Relaxed surfaces of Na2Mg5Al18O32F2 (C2/m)

Miller indices refer to the conventional cell with roughly a = 9.8 Å, b = 5.7 Å, c = 20.5 Å, beta = 90.0°. A slab's termination, or an adsorbate's site, needn't be the most stable one. Unless it was free, the lattice is the bulk crystal's, which may come from another functional.

A (001) slab (18 Al, 2 F, 5 Mg, 2 Na and 32 O atoms), relaxed in r2SCAN:
59
Lattice="5.6645 0 0 -2.8323 4.9426 0 0 0 35.1027" pbc="T T F"
F -0.001 0.575 7.271
Na 2.833 2.214 7.87
Al -0.001 0.567 8.972
O 1.437 1.408 9.548
O 4.227 1.409 9.548
O 2.831 3.839 9.54
O -0.001 3.869 9.629
Al 2.832 0.556 10.506
Al -1.404 3.053 10.504
Al 1.402 3.053 10.503
O 2.832 2.222 11.489
O 0 2.411 11.748
O -1.264 4.604 11.742
O 1.263 4.605 11.742
Mg -0.001 0.586 12.278
Al 0 3.878 12.851
Mg 2.832 2.232 13.399
O 2.832 0.406 14.184
O -1.264 3.153 14.19
O 1.263 3.153 14.19
O -0.001 0.593 14.316
Al 0 2.244 15.205
Al -1.41 4.706 15.205
Al 1.409 4.706 15.205
O 1.377 1.395 16.303
O 4.287 1.395 16.303
O 2.832 3.939 16.308
O 0 3.89 16.382
Al 2.832 2.247 16.898
Mg 0 0.599 17.551
Al 0 3.894 18.204
O 2.832 2.251 18.721
O 0 2.202 18.795
O -1.455 4.746 18.8
O 1.455 4.746 18.8
Al 1.423 1.435 19.897
Al 4.243 1.436 19.898
Al 2.833 3.897 19.898
O 0.001 0.606 20.787
O 2.833 0.793 20.919
O -1.568 2.988 20.913
O 1.569 2.988 20.913
Mg 0 3.909 21.703
Al 2.833 2.263 22.252
Mg 0.001 0.612 22.825
O 1.569 1.536 23.361
O 4.097 1.537 23.361
O 2.832 3.73 23.355
O 0.001 3.919 23.613
Al 2.832 0.642 24.597
Al -1.429 3.088 24.599
Al 1.43 3.088 24.599
O 2.833 2.272 25.474
O 0.001 2.302 25.563
O -1.395 4.732 25.554
O 1.395 4.733 25.555
Al 0.001 0.631 26.131
Na 0 3.927 27.233
F 0.001 0.624 27.832
